Relaxed structures from a DFT study of Au on Hf's site in HfO2 (P21/c)

They can include metastable forms and reference structures, such as a clean host or a free molecule. Learned potentials proposed many of the starting structures, and made any amorphous part.

A periodic cell (AuHf47O96, charge +2, net moment 1 μB), relaxed in HSE06:
144
Lattice="-4.2463 10.3485 -5.2284 4.2463 10.3485 5.2284 11.134 -5.1742 -5.2284" pbc="T T T"
Hf 7.778 7.56 -8.94
O 6.212 6.456 -7.966
O 6.672 3.943 -7.71
O 6.671 9.108 -7.731
O 8.529 1.702 -7.06
O 8.529 6.88 -7.05
O 3.398 6.889 -7.042
Hf 5.075 2.823 -6.824
Hf 5.12 7.956 -6.754
Hf -0.039 7.952 -6.746
Hf 7.353 0.217 -6.357
Hf 2.212 5.393 -6.315
Hf 7.387 5.403 -6.337
Hf 2.203 10.488 -6.29
Hf 7.352 10.553 -6.312
O 9.022 -0.838 -5.963
O 3.974 4.328 -6.04
O 9.066 4.297 -6.025
O -1.204 9.459 -6.023
O 3.926 9.458 -6.013
O 9.059 9.466 -6.033
O 5.537 1.154 -5.55
O 10.892 6.494 -5.355
O 0.652 11.658 -5.402
O 10.901 -3.828 -5.345
O 10.873 1.335 -5.328
O 5.791 6.433 -5.346
O 0.651 6.503 -5.337
O 5.768 11.674 -5.338
O 10.894 11.678 -5.344
O 1.126 9.015 -5.112
O 6.236 8.981 -5.113
O 6.211 3.555 -5.04
O 2.975 11.233 -4.464
O 7.914 0.987 -4.41
O 2.972 6.04 -4.427
O 8.078 6.012 -4.42
O -2.167 11.239 -4.438
O 8.076 11.209 -4.425
Hf 4.667 4.94 -4.155
Hf 9.835 5 -4.177
Hf 9.796 10.127 -4.152
Hf 9.783 -0.184 -4.098
Hf -0.463 10.133 -4.143
Hf 4.678 10.113 -4.132
Hf 9.805 15.328 -4.148
Hf 12.034 2.376 -3.709
Hf 1.778 7.537 -3.69
Hf 6.905 7.528 -3.687
Hf 12.046 7.559 -3.708
Hf 1.788 12.722 -3.717
Hf 6.889 12.707 -3.702
Hf 12.035 12.722 -3.713
Au 6.973 2.476 -3.453
O 8.586 -1.66 -3.379
O 8.673 3.433 -3.411
O 3.5 3.477 -3.382
O 3.49 8.632 -3.403
O 8.623 8.617 -3.419
O -1.645 8.652 -3.404
O -1.645 13.821 -3.406
O 3.494 13.817 -3.412
O 8.603 13.825 -3.439
O 5.395 1.329 -2.868
O 0.21 11.61 -2.754
O 10.444 1.273 -2.716
O 0.201 6.43 -2.72
O 5.338 6.372 -2.709
O 10.472 6.45 -2.738
O 5.322 11.588 -2.726
O 10.455 11.615 -2.749
O 5.334 16.781 -2.724
O 5.758 -1.242 -2.489
O 0.68 3.915 -2.481
O 5.915 3.887 -2.503
O 10.91 3.939 -2.509
O 0.68 9.089 -2.505
O 5.81 9.069 -2.494
O 10.936 9.108 -2.505
O 0.685 14.265 -2.512
O 5.81 14.265 -2.498
O 2.544 1.684 -1.825
O 7.68 1.681 -1.822
O 12.749 1.724 -1.807
O 2.519 6.874 -1.812
O 7.656 6.896 -1.799
O 12.773 6.913 -1.811
O 2.525 12.05 -1.838
O 7.622 12.066 -1.828
O 2.509 17.215 -1.821
Hf -0.897 2.824 -1.509
Hf 4.199 2.805 -1.515
Hf 9.454 2.825 -1.48
Hf -0.889 7.975 -1.528
Hf 4.23 7.966 -1.518
Hf 9.383 7.972 -1.532
Hf -0.877 13.154 -1.542
Hf 4.229 13.153 -1.526
Hf 1.326 0.209 -1.085
Hf 1.321 5.396 -1.078
Hf 11.607 5.416 -1.088
Hf 1.349 10.557 -1.102
Hf 6.434 10.562 -1.084
Hf 1.329 15.731 -1.084
Hf 6.499 5.408 -1.044
O 3.031 4.283 -0.786
O 8.19 4.272 -0.793
O 13.307 4.317 -0.803
O 3.054 9.466 -0.794
O 8.196 9.499 -0.81
O 3.045 14.631 -0.781
O 4.894 6.503 -0.1
O 10.019 6.496 -0.117
O 4.883 11.685 -0.111
O 5.357 3.841 0.095
O 10.515 3.845 0.114
O 0.197 3.87 0.139
O 0.251 9.02 0.108
O 5.365 9.019 0.115
O 10.482 9.008 0.123
O 0.238 14.183 0.105
O 5.378 14.195 0.121
O 0.234 19.374 0.12
O 2.073 6.056 0.799
O 7.215 6.05 0.806
O 12.343 6.082 0.791
O 2.083 11.241 0.789
O 7.184 11.21 0.808
O 2.086 16.413 0.788
Hf 3.79 4.96 1.091
Hf 8.933 4.961 1.098
Hf 3.79 10.138 1.092
Hf 8.877 10.081 1.101
Hf 3.797 15.311 1.089
Hf 5.99 7.54 1.535
Hf 11.147 7.551 1.529
Hf 6.015 12.718 1.531
O 2.602 8.646 1.821
O 7.713 8.609 1.816
O 2.597 13.85 1.853
O 4.43 6.427 2.507
O 4.448 11.618 2.51
O 4.919 9.09 2.73
Hf 3.344 7.977 3.706

A periodic cell (AuHf47O96, charge +1), relaxed in HSE06:
144
Lattice="-4.2463 10.3485 -5.2284 4.2463 10.3485 5.2284 11.134 -5.1742 -5.2284" pbc="T T T"
Hf 7.77 7.557 -8.936
O 6.208 6.442 -7.958
O 6.672 3.921 -7.69
O 6.67 9.105 -7.728
O 8.525 1.709 -7.058
O 8.525 6.873 -7.053
O 3.403 6.881 -7.042
Hf 5.108 2.731 -6.751
Hf -0.03 7.976 -6.77
Hf 5.119 7.96 -6.753
Hf 7.286 0.255 -6.334
Hf 2.229 5.384 -6.311
Hf 7.37 5.384 -6.328
Hf 2.2 10.501 -6.306
Hf 7.352 10.553 -6.314
O 3.974 4.289 -6.022
O 9.07 4.302 -6.024
O -1.213 9.456 -6.013
O 3.923 9.46 -6.017
O 9.057 9.462 -6.035
O 9.011 -0.833 -5.947
O 5.608 1.138 -5.551
O 10.892 6.5 -5.357
O 0.649 11.659 -5.392
O 10.903 11.676 -5.365
O 10.896 -3.822 -5.338
O 10.886 1.34 -5.33
O 5.786 6.447 -5.342
O 0.657 6.504 -5.346
O 5.771 11.674 -5.339
O 1.126 9.02 -5.124
O 6.234 8.989 -5.114
O 6.247 3.64 -5.02
O 2.976 11.242 -4.471
O 7.976 1.008 -4.387
O 2.975 6.042 -4.432
O 8.088 6.027 -4.432
O -2.165 11.245 -4.438
O 8.08 11.208 -4.432
Hf 4.675 4.93 -4.154
Hf 9.837 5.009 -4.177
Hf 9.801 10.126 -4.153
Hf 9.768 -0.178 -4.105
Hf -0.464 10.132 -4.145
Hf 4.674 10.117 -4.135
Hf 9.791 15.298 -4.119
Hf 12.035 2.377 -3.708
Hf 1.775 7.536 -3.701
Hf 6.901 7.524 -3.693
Hf 12.042 7.569 -3.701
Hf 1.787 12.722 -3.715
Hf 6.906 12.705 -3.688
Hf 12.037 12.723 -3.715
Au 6.988 2.488 -3.454
O 8.589 -1.671 -3.378
O 8.684 3.449 -3.403
O 3.497 3.48 -3.372
O 3.481 8.638 -3.406
O 8.61 8.626 -3.42
O -1.643 8.657 -3.4
O -1.647 13.825 -3.409
O 3.488 13.824 -3.404
O 8.612 13.799 -3.414
O 5.407 1.344 -2.831
O 0.209 11.611 -2.752
O 10.472 11.624 -2.793
O 10.456 1.276 -2.713
O 0.201 6.432 -2.725
O 5.332 6.375 -2.71
O 10.478 6.449 -2.742
O 5.311 11.585 -2.729
O 5.34 16.782 -2.728
O 5.779 -1.227 -2.511
O 0.677 3.919 -2.479
O 5.912 3.889 -2.495
O 10.92 3.94 -2.503
O 0.681 9.09 -2.508
O 5.798 9.061 -2.499
O 10.916 9.115 -2.507
O 0.681 14.267 -2.512
O 5.808 14.263 -2.495
O 2.544 1.682 -1.824
O 7.694 1.68 -1.825
O 12.762 1.717 -1.813
O 2.518 6.872 -1.821
O 7.668 6.852 -1.833
O 12.774 6.914 -1.806
O 2.525 12.046 -1.84
O 7.609 12.046 -1.827
O 2.526 17.217 -1.831
Hf -0.912 2.846 -1.493
Hf 4.203 2.801 -1.513
Hf 9.461 2.826 -1.475
Hf -0.899 7.973 -1.528
Hf 4.225 7.965 -1.52
Hf 9.364 7.975 -1.531
Hf 4.234 13.147 -1.525
Hf -0.886 13.152 -1.546
Hf 1.318 0.218 -1.079
Hf 1.323 5.396 -1.078
Hf 11.61 5.417 -1.084
Hf 6.44 10.545 -1.081
Hf 1.344 10.558 -1.102
Hf 1.336 15.738 -1.094
Hf 6.499 5.407 -1.048
O 3.036 4.287 -0.785
O 8.187 4.258 -0.782
O 13.305 4.307 -0.79
O 8.112 9.397 -0.788
O 3.044 9.464 -0.792
O 3.045 14.625 -0.781
O 4.903 6.505 -0.107
O 10.017 6.485 -0.122
O 4.878 11.681 -0.107
O 5.358 3.839 0.101
O 10.519 3.843 0.121
O 0.205 3.876 0.141
O 0.252 9.025 0.111
O 5.344 9.021 0.122
O 10.489 8.982 0.105
O 0.241 14.186 0.103
O 5.377 14.191 0.125
O 0.23 19.378 0.128
O 2.084 6.066 0.795
O 7.228 6.063 0.795
O 12.339 6.07 0.8
O 2.079 11.25 0.789
O 7.198 11.233 0.788
O 2.094 16.419 0.776
Hf 8.931 10.145 1.024
Hf 3.796 4.965 1.091
Hf 8.938 4.959 1.098
Hf 3.787 10.145 1.096
Hf 3.798 15.314 1.085
Hf 11.144 7.549 1.525
Hf 6.021 7.562 1.53
Hf 6.015 12.715 1.532
O 7.726 8.648 1.821
O 2.598 8.655 1.827
O 2.594 13.859 1.859
O 4.447 6.436 2.496
O 4.448 11.621 2.512
O 4.919 9.096 2.736
Hf 3.349 7.978 3.705

A periodic cell (AuHf47O96, charge -1), relaxed in HSE06:
144
Lattice="-4.2463 10.3485 -5.2284 4.2463 10.3485 5.2284 11.134 -5.1742 -5.2284" pbc="T T T"
Hf 7.88 7.596 -8.915
O 6.24 6.425 -7.929
O 6.694 3.915 -7.73
O 6.683 9.119 -7.74
O 8.517 1.7 -7.045
O 3.401 6.892 -7.034
O 8.456 6.984 -6.943
Hf 5.114 2.813 -6.759
Hf -0.022 7.974 -6.759
Hf 5.131 7.974 -6.763
Hf 7.341 0.209 -6.31
Hf 2.214 5.395 -6.31
Hf 7.327 5.377 -6.299
Hf 2.212 10.572 -6.304
Hf 7.291 10.602 -6.336
O 9.081 9.668 -6.119
O 9.048 -0.892 -6.024
O 3.938 4.312 -6.032
O 9.053 4.297 -6.033
Au 9.929 7.925 -6.045
O -1.194 9.471 -6.048
O 3.941 9.475 -6.037
O 0.63 11.677 -5.372
O 10.907 -3.842 -5.339
O 5.767 1.334 -5.347
O 10.885 1.317 -5.344
O 10.931 6.376 -5.334
O 0.634 6.505 -5.341
O 5.762 6.509 -5.325
O 5.749 11.702 -5.342
O 10.891 11.675 -5.337
O 6.248 3.847 -5.125
O 1.125 9.011 -5.115
O 6.257 9.028 -5.125
O 8.079 0.865 -4.429
O 2.951 6.037 -4.42
O 8.082 6.037 -4.408
O -2.183 11.172 -4.389
O 2.966 11.233 -4.445
O 8.058 11.246 -4.423
Hf 9.804 -0.22 -4.15
Hf 9.799 4.925 -4.128
Hf 4.67 4.958 -4.139
Hf -0.433 10.129 -4.134
Hf 4.655 10.143 -4.148
Hf 9.771 10.206 -4.117
Hf 9.825 15.327 -4.133
Hf 6.889 2.362 -3.707
Hf 12.038 2.371 -3.709
Hf 1.766 7.542 -3.696
Hf 12.066 7.509 -3.66
Hf 6.893 7.551 -3.697
Hf 1.725 12.746 -3.67
Hf 6.89 12.746 -3.689
Hf 12.046 12.713 -3.711
O -1.625 13.817 -3.61
O 8.62 -1.717 -3.412
O 3.502 3.437 -3.442
O 8.61 3.44 -3.423
O -1.619 8.606 -3.419
O 3.491 8.634 -3.422
O 8.6 8.67 -3.425
O 3.544 13.781 -3.435
O 8.622 13.823 -3.411
O 0.354 11.464 -2.801
O 5.328 1.251 -2.74
O 10.439 1.268 -2.736
O 0.201 6.404 -2.727
O 5.327 6.428 -2.727
O 10.456 6.435 -2.73
O 5.344 11.6 -2.726
O 10.444 11.62 -2.728
O 5.33 16.777 -2.726
O 0.874 14.389 -2.643
O 5.8 -1.259 -2.497
O 0.682 3.907 -2.5
O 5.814 3.921 -2.53
O 10.914 3.93 -2.493
O 0.687 9.015 -2.482
O 5.804 9.09 -2.5
O 10.922 9.105 -2.493
O 5.828 14.277 -2.492
O 2.501 1.729 -1.796
O 7.636 1.715 -1.824
O 12.725 1.775 -1.795
O 2.516 6.899 -1.818
O 7.644 6.898 -1.82
O 12.78 6.877 -1.803
O 2.556 12.062 -1.809
O 7.647 12.068 -1.808
O 2.508 17.219 -1.824
Hf -0.868 2.8 -1.51
Hf 4.237 2.809 -1.533
Hf 9.344 2.81 -1.528
Hf -0.891 7.96 -1.52
Hf 4.236 7.974 -1.527
Hf 9.361 7.981 -1.532
Hf 4.236 13.157 -1.535
Hf 1.353 10.561 -1.153
Hf 1.308 15.708 -1.151
Hf 1.339 0.213 -1.075
Hf 1.356 5.387 -1.084
Hf 6.449 5.387 -1.091
Hf 11.586 5.382 -1.068
Hf 6.459 10.565 -1.087
O 3.096 4.359 -0.876
O 8.186 4.32 -0.817
O 13.309 4.318 -0.788
O 3.067 9.472 -0.806
O 8.182 9.48 -0.805
O 3.051 14.646 -0.802
O 4.908 6.522 -0.117
O 10.022 6.517 -0.114
O 4.898 11.685 -0.113
O 5.378 3.83 0.045
O 0.234 3.845 0.103
O 10.493 3.856 0.118
O 0.234 8.995 0.119
O 5.372 9.025 0.117
O 10.489 9.019 0.12
O 0.204 14.156 0.145
O 5.368 14.195 0.117
O 0.239 19.359 0.114
O 2.081 6.07 0.794
O 7.205 6.051 0.792
O 12.336 6.054 0.813
O 2.089 11.228 0.784
O 7.198 11.212 0.808
O 2.053 16.364 0.799
Hf 3.814 4.923 1.106
Hf 8.908 4.959 1.089
Hf 3.798 10.136 1.084
Hf 8.915 10.128 1.091
Hf 3.781 15.306 1.081
Hf 6.007 7.541 1.525
Hf 11.147 7.549 1.535
Hf 6.017 12.722 1.528
O 7.736 8.625 1.807
O 2.603 8.66 1.82
O 2.606 13.809 1.829
O 4.407 6.477 2.504
O 4.443 11.606 2.5
O 4.926 9.103 2.73
Hf 3.348 7.98 3.703

A periodic cell (AuHf47O96, charge +2, net moment 1 μB), relaxed in DD-r2SCAN (22% exact exchange):
144
Lattice="-4.2408 10.328 -5.2028 4.2408 10.328 5.2028 11.0645 -5.164 -5.2028" pbc="T T T"
Hf 7.714 7.546 -8.895
O 6.151 6.439 -7.921
O 6.626 3.936 -7.681
O 6.624 9.09 -7.698
O 8.456 1.715 -7.01
O 3.348 6.895 -6.991
O 8.452 6.882 -6.996
Hf 5.035 2.82 -6.794
Hf -0.055 7.93 -6.71
Hf 5.078 7.938 -6.72
Hf 7.301 0.211 -6.326
Hf 2.184 5.378 -6.284
Hf 7.329 5.384 -6.302
Hf 2.175 10.464 -6.264
Hf 7.297 10.527 -6.281
O 8.976 -0.822 -5.951
O 3.953 4.34 -6.028
O 9.018 4.306 -6.013
O -1.199 9.459 -6.013
O 3.905 9.458 -6.001
O 9.013 9.466 -6.021
O 5.492 1.163 -5.508
O 0.63 11.635 -5.372
O 10.827 -3.82 -5.313
O 10.802 1.333 -5.298
O 5.742 6.427 -5.314
O 0.627 6.489 -5.305
O 10.819 6.483 -5.324
O 5.719 11.654 -5.307
O 10.819 11.655 -5.311
O 1.112 8.992 -5.092
O 6.199 8.964 -5.092
O 6.181 3.554 -5.027
O 7.86 0.971 -4.376
O 2.933 6.008 -4.389
O 8.01 5.976 -4.379
O -2.182 11.194 -4.399
O 2.936 11.194 -4.429
O 8.011 11.167 -4.385
Hf 9.776 4.993 -4.154
Hf 9.727 -0.182 -4.08
Hf 4.637 4.933 -4.134
Hf -0.47 10.115 -4.123
Hf 4.646 10.097 -4.111
Hf 9.739 10.11 -4.131
Hf 9.749 15.301 -4.13
Hf 11.965 2.373 -3.691
Hf 1.758 7.524 -3.672
Hf 6.86 7.516 -3.67
Hf 11.975 7.545 -3.69
Hf 1.768 12.699 -3.7
Hf 6.845 12.684 -3.684
Hf 11.965 12.698 -3.695
O 8.547 -1.674 -3.38
Au 6.932 2.471 -3.441
O 3.488 3.449 -3.385
O 8.632 3.409 -3.411
O -1.63 8.612 -3.408
O 3.478 8.595 -3.404
O 8.585 8.58 -3.42
O -1.631 13.77 -3.408
O 3.483 13.768 -3.412
O 8.566 13.779 -3.44
O 5.357 1.325 -2.852
O 10.381 1.266 -2.699
O 0.188 6.413 -2.702
O 5.298 6.359 -2.691
O 10.407 6.432 -2.72
O 0.196 11.583 -2.736
O 5.285 11.563 -2.707
O 10.389 11.588 -2.726
O 5.294 16.744 -2.704
O 5.73 -1.241 -2.482
O 0.678 3.908 -2.475
O 5.886 3.884 -2.498
O 10.856 3.93 -2.502
O 0.677 9.071 -2.498
O 5.783 9.052 -2.487
O 10.882 9.09 -2.498
O 0.681 14.236 -2.505
O 5.783 14.238 -2.491
O 2.513 1.7 -1.798
O 7.629 1.691 -1.806
O 12.668 1.74 -1.779
O 2.488 6.879 -1.785
O 7.6 6.899 -1.774
O 12.692 6.917 -1.785
O 2.495 12.043 -1.813
O 7.571 12.06 -1.8
O 2.476 17.2 -1.792
Hf -0.894 2.812 -1.503
Hf 4.18 2.796 -1.511
Hf 9.407 2.815 -1.473
Hf 4.209 7.946 -1.51
Hf -0.887 7.955 -1.521
Hf 9.332 7.954 -1.523
Hf -0.876 13.122 -1.534
Hf 4.208 13.121 -1.518
Hf 1.317 0.204 -1.081
Hf 1.312 5.38 -1.073
Hf 11.545 5.401 -1.083
Hf 1.339 10.532 -1.097
Hf 6.403 10.535 -1.079
Hf 1.318 15.694 -1.079
Hf 6.463 5.393 -1.04
O 3.032 4.293 -0.802
O 8.16 4.278 -0.806
O 13.255 4.328 -0.818
O 3.052 9.465 -0.807
O 8.167 9.495 -0.818
O 3.043 14.62 -0.796
O 4.864 6.49 -0.095
O 9.964 6.487 -0.111
O 4.856 11.661 -0.105
O 5.34 3.829 0.089
O 10.472 3.836 0.109
O 0.205 3.858 0.133
O 0.256 8.999 0.104
O 5.346 8.996 0.111
O 10.441 8.993 0.118
O 0.244 14.152 0.101
O 5.36 14.163 0.115
O 0.24 19.331 0.113
O 2.052 6.021 0.813
O 7.168 6.016 0.819
O 12.272 6.05 0.804
O 2.062 11.198 0.803
O 7.14 11.166 0.823
O 2.064 16.358 0.802
Hf 3.778 4.951 1.086
Hf 8.894 4.953 1.093
Hf 3.779 10.12 1.087
Hf 8.836 10.057 1.101
Hf 3.784 15.282 1.084
Hf 5.963 7.525 1.528
Hf 11.096 7.538 1.521
Hf 5.99 12.695 1.523
O 2.611 8.606 1.794
O 7.696 8.567 1.792
O 2.605 13.8 1.826
O 4.41 6.41 2.5
O 4.428 11.592 2.503
O 4.91 9.072 2.712
Hf 3.341 7.956 3.689

A periodic cell (AuHf47O96, charge +1), relaxed in DD-r2SCAN (22% exact exchange):
144
Lattice="-4.2408 10.328 -5.2028 4.2408 10.328 5.2028 11.0645 -5.164 -5.2028" pbc="T T T"
Hf 7.706 7.541 -8.891
O 6.148 6.424 -7.914
O 6.626 3.911 -7.66
O 6.623 9.086 -7.695
O 8.453 1.72 -7.009
O 3.353 6.886 -6.99
O 8.449 6.875 -6.999
Hf 5.067 2.723 -6.717
Hf 5.077 7.94 -6.719
Hf -0.046 7.954 -6.736
Hf 7.233 0.25 -6.303
Hf 2.201 5.368 -6.281
Hf 7.312 5.365 -6.295
Hf 2.171 10.477 -6.278
Hf 7.296 10.527 -6.284
O 3.953 4.298 -6.009
O 9.023 4.308 -6.011
O -1.209 9.455 -6.002
O 3.901 9.46 -6.005
O 9.011 9.463 -6.025
O 8.962 -0.82 -5.933
O 5.565 1.142 -5.512
O 0.626 11.636 -5.362
O 10.821 -3.815 -5.306
O 10.813 1.336 -5.3
O 5.737 6.438 -5.31
O 0.633 6.49 -5.316
O 10.819 6.488 -5.326
O 5.722 11.652 -5.308
O 10.829 11.653 -5.333
O 1.113 8.997 -5.104
O 6.197 8.97 -5.094
O 6.214 3.633 -5.005
O 7.918 0.991 -4.351
O 2.936 6.01 -4.394
O 8.021 5.99 -4.391
O -2.18 11.199 -4.398
O 2.938 11.203 -4.436
O 8.014 11.164 -4.393
Hf 9.778 4.999 -4.155
Hf 9.713 -0.178 -4.087
Hf 4.644 4.922 -4.133
Hf -0.47 10.113 -4.125
Hf 4.643 10.099 -4.115
Hf 9.744 10.108 -4.134
Hf 9.735 15.27 -4.1
Hf 11.965 2.373 -3.691
Hf 1.755 7.522 -3.684
Hf 6.856 7.511 -3.676
Hf 11.971 7.555 -3.684
Hf 1.767 12.698 -3.697
Hf 6.862 12.681 -3.67
Hf 11.966 12.698 -3.698
O 8.55 -1.685 -3.379
Au 6.946 2.481 -3.44
O 8.642 3.423 -3.403
O 3.484 3.452 -3.373
O -1.628 8.618 -3.402
O 3.469 8.601 -3.407
O 8.574 8.586 -3.423
O -1.634 13.774 -3.411
O 3.476 13.777 -3.404
O 8.576 13.752 -3.415
O 5.368 1.34 -2.811
O 10.408 11.596 -2.774
O 10.392 1.269 -2.697
O 0.188 6.415 -2.708
O 5.292 6.361 -2.693
O 10.413 6.431 -2.724
O 0.195 11.583 -2.734
O 5.274 11.559 -2.711
O 5.301 16.745 -2.711
O 5.751 -1.225 -2.504
O 0.674 3.911 -2.472
O 5.882 3.886 -2.489
O 10.865 3.93 -2.497
O 5.771 9.044 -2.492
O 0.678 9.072 -2.501
O 10.863 9.096 -2.5
O 0.678 14.238 -2.505
O 5.781 14.235 -2.488
O 2.513 1.698 -1.797
O 7.642 1.69 -1.806
O 12.679 1.732 -1.785
O 2.488 6.877 -1.795
O 7.613 6.855 -1.808
O 12.693 6.916 -1.782
O 2.496 12.039 -1.815
O 7.556 12.04 -1.801
O 2.495 17.2 -1.805
Hf -0.908 2.833 -1.487
Hf 4.183 2.792 -1.508
Hf 9.414 2.816 -1.469
Hf 4.204 7.945 -1.512
Hf -0.896 7.952 -1.521
Hf 9.317 7.954 -1.524
Hf -0.885 13.12 -1.538
Hf 4.212 13.116 -1.517
Hf 1.308 0.212 -1.075
Hf 1.314 5.379 -1.073
Hf 11.549 5.401 -1.08
Hf 1.334 10.532 -1.097
Hf 6.406 10.52 -1.076
Hf 1.326 15.701 -1.089
Hf 6.462 5.392 -1.044
O 3.036 4.298 -0.8
O 8.156 4.263 -0.795
O 13.252 4.317 -0.805
O 8.085 9.395 -0.8
O 3.042 9.462 -0.805
O 3.042 14.613 -0.795
O 4.873 6.492 -0.102
O 9.962 6.474 -0.117
O 4.849 11.658 -0.101
O 5.34 3.828 0.095
O 10.476 3.833 0.114
O 0.213 3.863 0.135
O 0.257 9.003 0.106
O 5.326 8.999 0.116
O 10.446 8.964 0.1
O 0.247 14.154 0.098
O 5.358 14.159 0.118
O 0.237 19.334 0.122
O 2.063 6.031 0.809
O 7.182 6.029 0.808
O 12.269 6.037 0.812
O 2.059 11.206 0.802
O 7.154 11.19 0.802
O 2.073 16.366 0.788
Hf 8.892 10.126 1.023
Hf 8.899 4.95 1.093
Hf 3.783 4.956 1.086
Hf 3.774 10.126 1.091
Hf 3.785 15.285 1.08
Hf 5.995 7.547 1.522
Hf 11.094 7.536 1.517
Hf 5.989 12.692 1.525
O 2.605 8.616 1.8
O 7.709 8.608 1.795
O 2.601 13.81 1.833
O 4.426 6.419 2.488
O 4.427 11.594 2.505
O 4.91 9.078 2.718
Hf 3.346 7.957 3.687

A periodic cell (AuHf47O96, charge -1), relaxed in DD-r2SCAN (22% exact exchange):
144
Lattice="-4.2408 10.328 -5.2028 4.2408 10.328 5.2028 11.0645 -5.164 -5.2028" pbc="T T T"
Hf 7.814 7.58 -8.876
O 6.178 6.408 -7.886
O 6.644 3.907 -7.697
O 6.636 9.099 -7.708
O 8.438 1.718 -6.991
O 3.349 6.897 -6.981
O 8.384 6.983 -6.904
Hf 5.069 2.803 -6.724
Hf -0.041 7.954 -6.724
Hf 5.087 7.953 -6.729
Hf 7.283 0.204 -6.279
Hf 2.182 5.379 -6.279
Hf 7.274 5.364 -6.271
Hf 2.18 10.547 -6.271
Hf 7.237 10.574 -6.306
O 9.036 9.661 -6.117
O 8.999 -0.87 -6.013
O 3.914 4.322 -6.02
O 9.006 4.308 -6.022
Au 9.867 7.915 -6.025
O -1.192 9.474 -6.037
O 3.918 9.477 -6.025
O 10.831 -3.831 -5.306
O 5.715 1.333 -5.314
O 10.81 1.318 -5.311
O 10.857 6.369 -5.301
O 0.609 6.494 -5.308
O 5.712 6.497 -5.294
O 0.603 11.655 -5.336
O 5.7 11.678 -5.31
O 10.814 11.656 -5.304
O 6.209 3.837 -5.103
O 1.11 8.99 -5.094
O 6.218 9.007 -5.105
O 8.011 0.842 -4.388
O 2.908 6.002 -4.378
O 8.021 6.012 -4.376
O 2.923 11.19 -4.402
O 7.994 11.2 -4.386
O -2.206 11.122 -4.349
Hf 9.745 -0.218 -4.129
Hf 4.636 4.95 -4.117
Hf 9.74 4.918 -4.108
Hf -0.445 10.112 -4.111
Hf 4.621 10.125 -4.126
Hf 9.715 10.185 -4.097
Hf 9.764 15.298 -4.112
Hf 6.842 2.36 -3.688
Hf 11.965 2.368 -3.69
Hf 1.745 7.529 -3.678
Hf 6.846 7.539 -3.679
Hf 6.845 12.72 -3.673
Hf 11.973 12.691 -3.692
Hf 11.993 7.497 -3.644
Hf 1.696 12.721 -3.647
O -1.601 13.75 -3.628
O 8.582 -1.736 -3.413
O 3.49 3.407 -3.442
O 8.571 3.414 -3.423
O -1.608 8.565 -3.422
O 3.479 8.593 -3.423
O 8.559 8.636 -3.422
O 3.522 13.736 -3.433
O 8.583 13.773 -3.413
O 0.328 11.442 -2.775
O 5.286 1.246 -2.717
O 10.373 1.261 -2.716
O 0.184 6.389 -2.706
O 5.286 6.413 -2.708
O 10.389 6.419 -2.711
O 5.302 11.575 -2.707
O 10.378 11.591 -2.707
O 5.288 16.74 -2.706
O 0.858 14.36 -2.625
O 5.771 -1.255 -2.488
O 0.677 3.901 -2.493
O 5.783 3.914 -2.52
O 10.86 3.922 -2.486
O 0.68 9 -2.475
O 5.774 9.073 -2.493
O 10.867 9.086 -2.487
O 5.795 14.249 -2.485
O 2.467 1.748 -1.766
O 7.579 1.731 -1.796
O 12.642 1.79 -1.766
O 2.481 6.908 -1.787
O 7.588 6.901 -1.795
O 12.695 6.885 -1.775
O 2.519 12.058 -1.778
O 7.59 12.062 -1.781
O 2.476 17.204 -1.794
Hf -0.868 2.791 -1.503
Hf 4.21 2.8 -1.521
Hf 9.295 2.8 -1.519
Hf -0.89 7.94 -1.512
Hf 4.211 7.953 -1.518
Hf 9.31 7.961 -1.523
Hf 4.21 13.126 -1.526
Hf 1.326 0.208 -1.07
Hf 1.344 5.372 -1.079
Hf 6.412 5.372 -1.085
Hf 11.523 5.368 -1.063
Hf 1.337 10.535 -1.143
Hf 6.421 10.539 -1.082
Hf 1.295 15.674 -1.14
O 3.096 4.377 -0.893
O 8.156 4.329 -0.829
O 13.255 4.33 -0.803
O 3.065 9.474 -0.82
O 8.152 9.48 -0.816
O 3.048 14.639 -0.814
O 4.874 6.508 -0.109
O 9.965 6.504 -0.107
O 4.867 11.662 -0.107
O 5.357 3.82 0.046
O 0.239 3.836 0.097
O 10.447 3.843 0.113
O 0.24 8.976 0.113
O 5.352 9.002 0.112
O 10.443 8.997 0.115
O 0.213 14.129 0.137
O 5.347 14.163 0.112
O 0.242 19.317 0.108
O 2.055 6.03 0.814
O 7.158 6.02 0.806
O 12.262 6.02 0.828
O 2.066 11.182 0.803
O 7.15 11.168 0.824
O 2.027 16.308 0.818
Hf 3.799 4.915 1.103
Hf 8.867 4.95 1.085
Hf 3.784 10.118 1.08
Hf 8.875 10.11 1.088
Hf 3.767 15.278 1.077
Hf 5.98 7.529 1.519
Hf 11.093 7.536 1.528
Hf 5.99 12.699 1.521
O 2.609 8.618 1.793
O 7.717 8.587 1.782
O 2.614 13.759 1.802
O 4.387 6.46 2.498
O 4.422 11.58 2.494
O 4.915 9.085 2.712
Hf 3.342 7.96 3.686
